Relaxed surfaces of LiTe2Ga2Sb (I-4m2)

Miller indices refer to the conventional cell with roughly a = 4.3 Å, c = 18.6 Å. A slab's termination, or an adsorbate's site, needn't be the most stable one. Unless it was free, the lattice is the bulk crystal's, which may come from another functional.

A (001) slab (8 Ga, 4 Li, 4 Sb and 8 Te atoms), relaxed in r2SCAN+rVV10:
24
Lattice="6.0631 0 0 0 6.0631 0 0 0 33.222" pbc="T T F"
Li 0 0 7.788
Te 1.673 1.673 8.775
Te 4.39 4.39 8.775
Ga 3.032 0 10.347
Ga 0 3.032 10.347
Sb 4.565 1.498 11.876
Sb 1.498 4.565 11.876
Ga 0 0 13.426
Ga 3.032 3.032 13.37
Te 1.527 1.527 14.961
Te 4.536 4.536 14.961
Li 3.032 0 16.611
Li 0 3.032 16.611
Te 4.559 1.504 18.261
Te 1.504 4.559 18.261
Ga 3.032 3.032 19.796
Ga 0 0 19.852
Sb 1.534 1.534 21.346
Sb 4.53 4.53 21.346
Ga 3.032 0 22.875
Ga 0 3.032 22.875
Te 4.704 1.359 24.447
Te 1.359 4.704 24.447
Li 3.032 3.032 25.434

A (001) slab (4 Ga, 2 Li, 2 Sb and 4 Te atoms), relaxed in r2SCAN+rVV10 with the first 6 atoms held:
12
Lattice="4.2872 0 0 0 4.2872 0 0 0 31.5718" pbc="T T F"
Sb 2.144 0 11.876
Ga 0 0 13.398
Te 0 2.144 14.961
Li 2.144 2.144 16.611
Te 2.144 0 18.261
Ga 0 0 19.824
Li 2.043 0 8.435
Te 4.285 2.144 8.638
Ga 2.148 2.144 10.346
Sb 4.282 2.144 21.337
Ga 2.139 2.144 22.905
Te 2.137 0 24.439

A (116) slab (10 Ga, 5 Li, 5 Sb and 10 Te atoms), relaxed in r2SCAN+rVV10:
30
Lattice="6.0631 0 0 0 13.1306 0 0 0 23.1259" pbc="T T F"
Te 1.787 0.359 6.832
Sb 1.397 9.308 6.914
Te 1.274 5.049 7.133
Li 2.827 2.776 7.357
Ga 2.801 11.377 7.701
Ga 2.604 7.193 7.763
Li 0.271 0.603 9.085
Ga 0.142 9.24 9.279
Te 4.605 2.761 9.361
Ga 0.001 4.942 9.448
Te 4.779 11.474 9.374
Sb 4.596 7.129 9.451
Ga 3.077 2.802 11.524
Te 1.547 0.661 11.571
Sb 1.585 4.998 11.563
Ga 3.077 7.194 11.602
Te 1.547 9.335 11.555
Li 3.161 11.563 11.563
Sb 4.596 2.866 13.674
Ga 0.001 5.053 13.678
Ga 0.142 0.756 13.846
Te 4.605 7.235 13.764
Te 4.779 11.652 13.752
Li 0.271 9.393 14.04
Ga 2.604 2.802 15.363
Ga 2.801 11.75 15.425
Li 2.827 7.219 15.769
Te 1.274 4.947 15.992
Sb 1.397 0.687 16.212
Te 1.787 9.637 16.294

A (101) slab (8 Ga, 4 Li, 4 Sb and 8 Te atoms), relaxed in r2SCAN+rVV10 with the first 10 atoms held:
24
Lattice="4.2872 0 0 -2.1436 9.7106 0 0 0 29.9323" pbc="T T F"
Sb 0 3.199 11.658
Li 2.144 7.818 12.703
Te 0 9.427 13.067
Ga 0 4.211 14.084
Te 2.144 5.735 14.429
Ga 2.144 0.768 15.503
Sb 0 2.253 15.839
Li 2.144 6.871 16.884
Te 0 8.481 17.249
Ga 0 3.264 18.266
Sb 0 4.332 7.219
Ga 2.144 2.961 7.783
Li 2.144 8.816 8.631
Te 2.144 0.642 8.954
Ga 0 5.089 9.791
Te 2.144 6.634 10.175
Ga 2.144 1.714 11.416
Te 2.144 4.774 18.688
Ga 0 9.359 19.787
Sb 0 1.212 19.926
Li 2.144 6.026 21.187
Te 0 7.603 21.58
Ga 0 2.713 22.035
Te 2.144 3.721 23.132

A (100) slab (10 Ga, 5 Li, 5 Sb and 10 Te atoms), relaxed in r2SCAN+rVV10:
30
Lattice="4.2872 0 0 0 18.942 0 0 0 22.8545" pbc="T T F"
Te 2.144 7.661 6.749
Sb 2.144 14.237 6.864
Te 2.144 1.886 6.963
Li 0 0.383 7.393
Ga 0 6.405 7.604
Ga 0 13.011 7.703
Li 2.144 9.346 9.103
Ga 2.144 3 9.209
Ga 2.144 15.607 9.162
Te 0 17.189 9.165
Te 0 10.987 9.34
Sb 0 4.573 9.404
Te 2.144 1.552 11.427
Ga 0 6.255 11.427
Te 2.144 7.846 11.427
Ga 0 12.633 11.427
Sb 2.144 14.176 11.427
Li 0 18.765 11.427
Sb 0 4.573 13.45
Te 0 10.987 13.515
Ga 2.144 3 13.646
Ga 2.144 15.607 13.692
Te 0 17.189 13.69
Li 2.144 9.346 13.751
Ga 0 13.011 15.152
Ga 0 6.405 15.251
Li 0 0.383 15.462
Te 2.144 1.886 15.892
Sb 2.144 14.237 15.991
Te 2.144 7.661 16.106
